Relaxed surfaces of Zr2CO (C2/c)

Miller indices refer to the conventional cell with roughly a = 6.6 Å, b = 13.2 Å, c = 5.7 Å, beta = 124.8°. A slab's termination, or an adsorbate's site, needn't be the most stable one. Unless it was free, the lattice is the bulk crystal's, which may come from another functional.

A (110) slab (8 C, 8 O and 16 Zr atoms), relaxed in RPBE with the first 17 atoms held:
32
Lattice="5.7486 0 0 1.8884 7.1504 0 0 0 25.0377" pbc="T T F"
O 7.143 7.146 6.48
Zr 6.126 1.803 7.101
O 4.294 5.477 7.158
Zr 3.427 0.187 7.604
O 1.326 3.756 7.699
Zr 2.369 5.876 8.124
C 4.344 2.281 8.164
C 1.435 0.771 8.747
Zr 5.153 4.403 8.731
Zr 2.463 2.79 9.351
C 6.2 6.374 9.415
Zr 5.284 1.235 9.925
C 3.326 4.847 10.045
Zr 4.298 6.861 10.554
O 6.2 3.348 10.664
Zr 1.477 5.354 11.244
O 3.326 1.821 11.294
O 0.426 0.258 11.947
Zr 4.213 3.867 11.982
O 5.221 5.862 12.541
Zr 1.39 2.358 12.707
C 2.366 4.365 13.19
Zr 4.223 0.871 13.269
C 5.199 2.842 13.836
Zr 3.161 6.436 13.883
Zr 6.195 4.908 14.37
C 2.323 1.303 14.486
Zr 3.378 3.419 15.02
C 7.06 6.955 15.099
O 4.338 5.46 15.542
Zr 6.17 1.764 15.613
Zr 3.286 0.183 16.12

A (110) slab (8 C, 8 O and 16 Zr atoms), relaxed in RPBE with the first 17 atoms held:
32
Lattice="5.7486 0 0 1.8884 7.1504 0 0 0 25.0377" pbc="T T F"
Zr 3.272 0.202 6.42
Zr 6.159 1.78 6.934
O 4.325 5.478 6.996
C 7.045 6.97 7.44
Zr 3.359 3.429 7.523
C 2.308 1.318 8.064
Zr 6.181 4.92 8.164
C 5.185 2.856 8.706
Zr 3.151 6.45 8.654
Zr 4.209 0.883 9.271
C 2.34 4.385 9.35
Zr 1.367 2.372 9.86
O 5.214 5.885 9.969
Zr 4.188 3.878 10.549
O 0.451 0.261 10.599
O 3.326 1.821 11.244
Zr 1.477 5.354 11.294
O 6.204 3.341 11.854
Zr 4.236 6.881 11.994
Zr 5.282 1.209 12.527
C 3.303 4.856 12.537
C 6.203 6.393 13.145
Zr 2.475 2.82 13.226
C 1.42 0.79 13.782
Zr 5.151 4.423 13.808
C 4.353 2.283 14.333
Zr 2.363 5.889 14.427
Zr 3.422 0.205 14.927
O 1.322 3.767 14.855
Zr 6.117 1.817 15.414
O 4.293 5.495 15.384
O 5.241 0.02 16.051

A (110) slab with H added as an adsorbate (16 C, 1 H, 16 O and 32 Zr atoms), relaxed in RPBE with the first 34 atoms held:
65
Lattice="-3.8602 7.1504 0 -7.637 -7.1504 0 0 0 25.0377" pbc="T T F"
O -6.242 -0.004 6.48
O -0.494 -0.004 6.48
Zr -7.26 -5.347 7.101
Zr -5.371 1.803 7.101
O -9.092 -1.673 7.158
O -3.343 -1.673 7.158
Zr -8.07 0.187 7.604
Zr -2.322 0.187 7.604
O -6.311 -3.394 7.699
O -4.423 3.756 7.699
Zr -5.268 -1.275 8.124
Zr -3.379 5.876 8.124
C -7.153 2.281 8.164
C -1.405 2.281 8.164
Zr -8.233 -2.747 8.731
C -10.062 0.771 8.747
C -4.313 0.771 8.747
Zr -6.344 4.403 8.731
Zr -5.174 -4.361 9.351
C -7.186 -0.776 9.415
C -1.437 -0.776 9.415
Zr -3.285 2.79 9.351
Zr -8.101 -5.915 9.925
Zr -6.213 1.235 9.925
C -10.06 -2.303 10.045
C -4.311 -2.303 10.045
Zr -9.087 -0.29 10.554
Zr -3.339 -0.29 10.554
O -7.186 -3.803 10.664
O -5.297 3.348 10.664
Zr -6.16 -1.796 11.244
Zr -4.271 5.354 11.244
O -8.172 1.821 11.294
O -2.423 1.821 11.294
O -11.066 0.255 11.944
Zr -9.172 -3.284 11.984
O -5.323 0.256 11.952
Zr -7.29 3.867 11.988
O -8.161 -1.29 12.541
O -2.411 -1.295 12.54
Zr -6.243 -4.793 12.698
Zr -4.357 2.356 12.712
C -5.283 -2.775 13.184
C -3.382 4.365 13.19
Zr -7.28 0.869 13.257
Zr -1.522 0.874 13.261
C -8.188 -4.31 13.837
C -6.298 2.84 13.838
Zr -10.21 -0.718 13.887
Zr -4.477 -0.726 13.891
Zr -7.192 -2.248 14.373
Zr -5.3 4.913 14.361
C -9.18 1.31 14.479
C -3.407 1.291 14.475
Zr -4.264 -3.759 15.022
Zr -2.371 3.425 15.029
C -6.323 -0.196 15.091
C -0.577 -0.193 15.087
Zr -7.226 -5.387 15.606
O -9.055 -1.709 15.563
O -3.287 -1.694 15.552
Zr -5.341 1.755 15.609
Zr -8.203 0.205 16.108
Zr -2.459 0.189 16.116
H -7.232 2.081 16.633

A (110) slab with H added as an adsorbate (16 C, 1 H, 16 O and 32 Zr atoms), relaxed in RPBE with the first 34 atoms held:
65
Lattice="-3.8602 7.1504 0 -7.637 -7.1504 0 0 0 25.0377" pbc="T T F"
O -6.242 -0.004 6.48
O -0.494 -0.004 6.48
Zr -7.26 -5.347 7.101
Zr -5.371 1.803 7.101
O -9.092 -1.673 7.158
O -3.343 -1.673 7.158
Zr -8.07 0.187 7.604
Zr -2.322 0.187 7.604
O -6.311 -3.394 7.699
O -4.423 3.756 7.699
Zr -5.268 -1.275 8.124
Zr -3.379 5.876 8.124
C -7.153 2.281 8.164
C -1.405 2.281 8.164
Zr -8.233 -2.747 8.731
C -10.062 0.771 8.747
C -4.313 0.771 8.747
Zr -6.344 4.403 8.731
Zr -5.174 -4.361 9.351
C -7.186 -0.776 9.415
C -1.437 -0.776 9.415
Zr -3.285 2.79 9.351
Zr -8.101 -5.915 9.925
Zr -6.213 1.235 9.925
C -10.06 -2.303 10.045
C -4.311 -2.303 10.045
Zr -9.087 -0.29 10.554
Zr -3.339 -0.29 10.554
O -7.186 -3.803 10.664
O -5.297 3.348 10.664
Zr -6.16 -1.796 11.244
Zr -4.271 5.354 11.244
O -8.172 1.821 11.294
O -2.423 1.821 11.294
O -11.068 0.262 11.945
O -5.328 0.269 11.946
Zr -9.173 -3.291 11.976
Zr -7.282 3.874 11.978
O -8.157 -1.296 12.533
O -2.418 -1.293 12.55
Zr -6.246 -4.795 12.704
Zr -4.373 2.361 12.718
C -5.265 -2.791 13.186
C -3.379 4.365 13.19
Zr -7.26 0.886 13.273
Zr -1.522 0.862 13.277
C -8.183 -4.314 13.832
C -6.303 2.859 13.842
Zr -10.222 -0.709 13.875
Zr -4.477 -0.714 13.869
Zr -7.19 -2.243 14.356
Zr -5.291 4.916 14.393
C -9.168 1.297 14.489
C -3.423 1.31 14.487
Zr -4.248 -3.731 15.016
Zr -2.356 3.432 15.004
C -6.326 -0.209 15.087
C -0.56 -0.196 15.109
O -9.04 -1.689 15.535
O -3.315 -1.685 15.52
Zr -7.216 -5.393 15.613
Zr -5.287 1.72 15.68
Zr -8.205 0.172 16.118
Zr -2.545 0.194 16.149
H -4.128 0.988 17.282

A (110) slab with N added as an adsorbate (16 C, 1 N, 16 O and 32 Zr atoms), relaxed in RPBE with the first 34 atoms held:
65
Lattice="-3.8602 7.1504 0 -7.637 -7.1504 0 0 0 25.0377" pbc="T T F"
O -6.242 -0.004 6.48
O -0.494 -0.004 6.48
Zr -7.26 -5.347 7.101
Zr -5.371 1.803 7.101
O -9.092 -1.673 7.158
O -3.343 -1.673 7.158
Zr -8.07 0.187 7.604
Zr -2.322 0.187 7.604
O -6.311 -3.394 7.699
O -4.423 3.756 7.699
Zr -5.268 -1.275 8.124
Zr -3.379 5.876 8.124
C -7.153 2.281 8.164
C -1.405 2.281 8.164
Zr -8.233 -2.747 8.731
C -10.062 0.771 8.747
C -4.313 0.771 8.747
Zr -6.344 4.403 8.731
Zr -5.174 -4.361 9.351
C -7.186 -0.776 9.415
C -1.437 -0.776 9.415
Zr -3.285 2.79 9.351
Zr -8.101 -5.915 9.925
Zr -6.213 1.235 9.925
C -10.06 -2.303 10.045
C -4.311 -2.303 10.045
Zr -9.087 -0.29 10.554
Zr -3.339 -0.29 10.554
O -7.186 -3.803 10.664
O -5.297 3.348 10.664
Zr -6.16 -1.796 11.244
Zr -4.271 5.354 11.244
O -8.172 1.821 11.294
O -2.423 1.821 11.294
O -5.294 0.259 11.949
Zr -9.194 -3.285 12.005
O -11.048 0.251 11.955
Zr -7.279 3.867 11.987
O -8.16 -1.289 12.536
O -2.405 -1.297 12.552
Zr -6.229 -4.791 12.712
Zr -4.338 2.368 12.691
C -5.265 -2.787 13.19
Zr -7.248 0.876 13.246
Zr -1.527 0.869 13.223
C -3.391 4.381 13.207
C -8.182 -4.309 13.843
C -6.293 2.84 13.832
Zr -10.223 -0.715 13.898
Zr -4.456 -0.742 13.901
Zr -7.186 -2.228 14.341
Zr -5.299 4.887 14.392
C -9.137 1.277 14.485
C -3.419 1.309 14.476
Zr -4.257 -3.73 15.029
C -6.317 -0.189 15.08
C -0.571 -0.184 15.054
Zr -2.312 3.359 15.157
O -9.02 -1.685 15.543
O -3.316 -1.711 15.513
Zr -5.342 1.771 15.583
Zr -7.3 -5.341 15.666
Zr -8.185 0.195 16.119
Zr -2.366 0.34 16.166
N -1.464 2.103 16.713

A (110) slab (12 C, 12 O and 24 Zr atoms), relaxed in r2SCAN with the first 22 atoms held:
48
Lattice="5.7003 0 0 1.8797 7.0956 0 0 0 29.9445" pbc="T T F"
Zr 4.269 6.81 11.772
O 6.155 3.318 11.873
O 3.305 1.802 12.497
Zr 1.47 5.312 12.45
O 0.455 0.256 13.134
Zr 4.169 3.842 13.181
O 5.184 5.836 13.758
Zr 1.37 2.343 13.859
C 2.334 4.345 14.372
Zr 4.22 0.831 14.482
C 5.184 2.83 14.996
Zr 3.198 6.385 15.056
C 2.334 1.286 15.632
Zr 6.2 4.827 15.573
Zr 3.299 3.286 16.146
C 7.064 6.866 16.256
Zr 6.149 1.773 16.769
O 4.214 5.376 16.87
Zr 3.35 0.275 17.447
O 1.364 3.86 17.494
O 4.214 2.314 18.131
Zr 2.228 5.9 18.178
O 5.238 0.006 7.751
Zr 6.109 1.8 8.357
O 4.291 5.451 8.401
Zr 3.415 0.198 8.834
O 1.34 3.741 8.934
Zr 2.373 5.825 9.334
C 4.353 2.255 9.437
C 1.44 0.778 9.987
Zr 5.139 4.374 9.964
Zr 2.486 2.794 10.549
C 6.19 6.346 10.605
Zr 5.27 1.207 11.236
C 3.301 4.819 11.218
O 1.358 0.776 18.744
Zr 5.151 4.379 18.899
C 6.113 6.379 19.388
Zr 2.252 2.91 19.451
C 3.219 4.871 20.014
Zr 5.032 1.339 20.063
Zr 4.222 6.911 20.557
C 6.076 3.334 20.664
Zr 7.121 5.436 21.208
C 3.192 1.852 21.268
O 0.489 0.37 21.672
Zr 4.194 3.8 21.792
Zr 1.325 2.223 22.295

A (110) slab (12 C, 12 O and 24 Zr atoms), relaxed in r2SCAN:
48
Lattice="5.7003 0 0 1.8797 7.0956 0 0 0 29.3545" pbc="T T F"
Zr 6.148 1.909 7.708
O 4.289 5.422 7.78
Zr 3.293 0.213 8.192
O 1.332 3.752 8.328
Zr 2.381 5.776 8.744
C 4.345 2.255 8.773
C 1.428 0.784 9.331
Zr 5.127 4.37 9.334
Zr 2.487 2.76 9.929
C 6.154 6.344 9.973
Zr 5.264 1.19 10.556
C 3.288 4.833 10.593
Zr 4.23 6.844 11.131
O 6.164 3.308 11.25
Zr 1.457 5.289 11.818
O 3.332 1.797 11.87
O 0.446 0.238 12.517
Zr 4.17 3.845 12.541
O 5.177 5.836 13.114
Zr 1.37 2.351 13.213
C 2.337 4.348 13.727
Zr 4.227 0.823 13.854
C 5.187 2.83 14.357
Zr 3.197 6.385 14.412
Zr 6.202 4.827 14.942
C 2.332 1.286 14.997
Zr 3.292 3.294 15.5
C 7.061 6.864 15.627
Zr 6.149 1.765 16.142
O 4.221 5.376 16.24
Zr 3.348 0.271 16.813
O 1.372 3.878 16.837
O 4.187 2.319 17.484
Zr 2.241 5.923 17.537
O 1.355 0.808 18.105
Zr 5.168 4.367 18.224
Zr 2.255 2.926 18.799
C 6.11 6.379 18.761
Zr 5.032 1.356 19.426
C 3.245 4.867 19.382
C 6.09 3.332 20.024
Zr 4.272 6.842 20.02
C 3.173 1.861 20.582
Zr 7.017 5.436 20.61
O 0.486 0.365 21.026
Zr 4.225 3.904 21.163
Zr 1.371 2.207 21.647
O 5.109 5.79 21.575

A (24-1) slab (20 C, 20 O and 40 Zr atoms), relaxed in r2SCAN:
80
Lattice="9.3593 0 0 4.6282 9.2943 0 0 0 24.4085" pbc="T T F"
C 1.179 1.121 7.472
O 5.854 1.223 7.547
C 3.495 3.449 7.477
O 8.108 3.553 7.537
O 5.888 5.746 7.506
C 10.506 5.805 7.484
O 8.146 8.064 7.509
C 12.862 8.126 7.483
Zr 8.29 1.108 7.655
Zr 3.396 1.208 7.719
Zr 5.718 3.482 7.677
Zr 10.62 3.461 7.693
Zr 3.405 5.787 7.689
Zr 8.27 5.799 7.673
Zr 10.582 8.073 7.653
Zr 5.728 8.189 7.711
Zr 5.96 1.15 9.845
Zr 8.104 3.477 9.844
Zr 10.448 5.862 9.848
Zr 12.757 8.18 9.844
Zr 1.089 1.163 9.884
O 3.484 1.165 9.928
C 8.197 1.163 9.895
Zr 3.567 3.485 9.894
C 5.83 3.462 9.856
O 10.54 3.48 9.926
Zr 5.897 5.744 9.893
O 3.465 5.798 9.923
C 8.172 5.787 9.851
O 5.806 8.141 9.928
Zr 8.253 8.067 9.883
C 10.502 8.135 9.888
Zr 5.774 3.519 12.102
Zr 8.107 5.843 12.096
C 1.193 1.139 12.21
Zr 3.444 1.148 12.198
O 5.868 1.132 12.2
Zr 8.312 1.141 12.21
C 3.515 3.462 12.212
O 8.2 3.458 12.197
C 5.844 5.801 12.196
O 10.519 5.805 12.211
Zr 5.915 8.115 12.211
C 8.166 8.124 12.199
Zr 10.407 8.122 12.199
O 12.851 8.131 12.209
Zr 10.612 3.42 12.312
Zr 3.585 5.744 12.306
O 3.553 1.122 14.481
C 8.217 1.128 14.52
Zr 1.106 1.196 14.525
Zr 3.463 3.519 14.516
O 5.894 3.465 14.485
Zr 5.792 5.778 14.515
O 8.179 5.783 14.482
O 5.875 8.098 14.48
Zr 8.271 8.1 14.524
C 10.522 8.1 14.514
Zr 5.961 1.083 14.564
Zr 8.27 3.401 14.561
C 10.547 3.476 14.557
C 3.529 5.801 14.553
Zr 10.615 5.786 14.565
Zr 12.759 8.113 14.564
Zr 3.632 1.074 16.698
Zr 5.954 3.476 16.719
Zr 10.448 3.464 16.736
Zr 3.642 5.781 16.732
Zr 8.099 5.802 16.716
Zr 5.963 8.055 16.69
Zr 8.136 1.19 16.756
Zr 10.428 8.155 16.754
C 5.857 1.137 16.926
O 1.213 1.199 16.9
O 3.472 3.517 16.903
C 8.213 3.458 16.924
O 10.611 5.71 16.872
C 5.864 5.814 16.932
O 12.864 8.04 16.862
C 8.18 8.142 16.936

A (001) slab (12 C, 12 O and 24 Zr atoms), relaxed in r2SCAN:
48
Lattice="6.5833 0 0 -3.2916 6.561 0 0 0 26.8891" pbc="T T F"
C 4.16 2.458 7.47
C 0.823 5.753 7.536
O 0.848 2.5 7.593
O -2.395 5.691 7.64
Zr 2.653 0.834 7.732
Zr 5.726 0.834 7.728
Zr 2.497 4.093 7.741
Zr -0.809 4.077 7.757
O 2.484 0.791 9.932
C 5.782 0.846 9.928
Zr 4.136 2.464 9.886
O -0.799 4.138 9.924
C 2.486 4.071 9.924
Zr 0.933 5.745 9.912
Zr 0.84 2.451 10.017
Zr -2.549 5.751 10.011
Zr 5.827 0.815 12.183
Zr 2.465 4.111 12.168
Zr 2.367 0.827 12.336
C 0.816 2.475 12.309
O 4.107 2.477 12.311
C -2.473 5.731 12.305
O 0.819 5.723 12.301
Zr -0.837 4.086 12.353
Zr 0.801 2.475 14.537
C 2.436 0.83 14.584
O 5.728 0.838 14.588
C -0.853 4.086 14.58
O 2.44 4.084 14.578
Zr -2.404 5.734 14.553
Zr 4.082 2.45 14.721
Zr 0.72 5.746 14.706
Zr 2.512 0.81 16.878
Zr -0.877 4.11 16.872
Zr 5.613 0.816 16.977
O 0.762 2.423 16.965
C 4.061 2.49 16.965
Zr 2.411 4.097 17.003
C 0.764 5.715 16.961
O -2.52 5.77 16.957
Zr 0.772 2.484 19.133
Zr 4.05 2.468 19.148
O 2.359 0.87 19.249
Zr -2.689 5.727 19.157
Zr 0.821 5.727 19.161
O -0.885 4.061 19.296
C 5.724 0.808 19.353
C 2.386 4.103 19.419

A (100) slab (16 C, 16 O and 32 Zr atoms), relaxed in r2SCAN:
64
Lattice="5.7003 0 0 0 13.1219 0 0 0 25.6931" pbc="T T F"
Zr 1.431 0.809 7.574
Zr 4.281 12.313 7.574
Zr 4.257 2.493 7.719
Zr 1.407 10.629 7.719
C 5.229 0.846 8.8
C 2.389 2.418 8.794
C 5.239 10.704 8.794
C 2.378 12.276 8.8
O 5.059 3.982 8.973
O 2.209 9.14 8.973
O 2.28 5.751 9.09
O 5.131 7.371 9.09
Zr 3.327 0.766 10.08
Zr 0.52 2.454 10.115
Zr 3.132 4.195 10.106
Zr 0.348 5.706 10.105
Zr 3.198 7.416 10.105
Zr 0.282 8.926 10.106
Zr 3.371 10.668 10.115
Zr 0.477 12.356 10.08
O 4.238 2.436 11.537
C 1.331 4.115 11.485
C 4.172 5.746 11.472
C 1.322 7.376 11.472
C 4.181 9.007 11.485
O 1.388 10.686 11.537
O 1.426 0.829 11.552
O 4.276 12.293 11.552
Zr 2.273 5.741 12.712
Zr 5.123 7.381 12.712
Zr 5.212 4.074 12.794
Zr 2.362 9.048 12.794
Zr 2.245 2.487 12.899
Zr 5.095 10.635 12.899
Zr 5.184 0.82 12.981
Zr 2.334 12.302 12.981
O 0.331 5.732 14.142
O 3.181 7.39 14.142
C 3.285 0.815 14.221
C 0.426 2.446 14.208
O 3.219 4.125 14.156
O 0.369 8.997 14.156
C 3.276 10.676 14.208
C 0.435 12.307 14.221
Zr 1.409 0.855 15.588
Zr 4.325 2.366 15.587
Zr 1.236 4.107 15.578
Zr 4.13 5.795 15.613
Zr 1.28 7.327 15.613
Zr 4.087 9.015 15.578
Zr 1.475 10.756 15.587
Zr 4.259 12.267 15.588
O 5.177 0.81 16.603
O 2.327 12.312 16.603
O 2.398 2.579 16.72
O 5.249 10.543 16.72
C 5.069 4.143 16.899
C 2.229 5.715 16.893
C 5.079 7.407 16.893
C 2.218 8.979 16.899
Zr 3.2 4.068 17.974
Zr 0.35 9.054 17.974
Zr 0.326 5.752 18.12
Zr 3.176 7.37 18.12
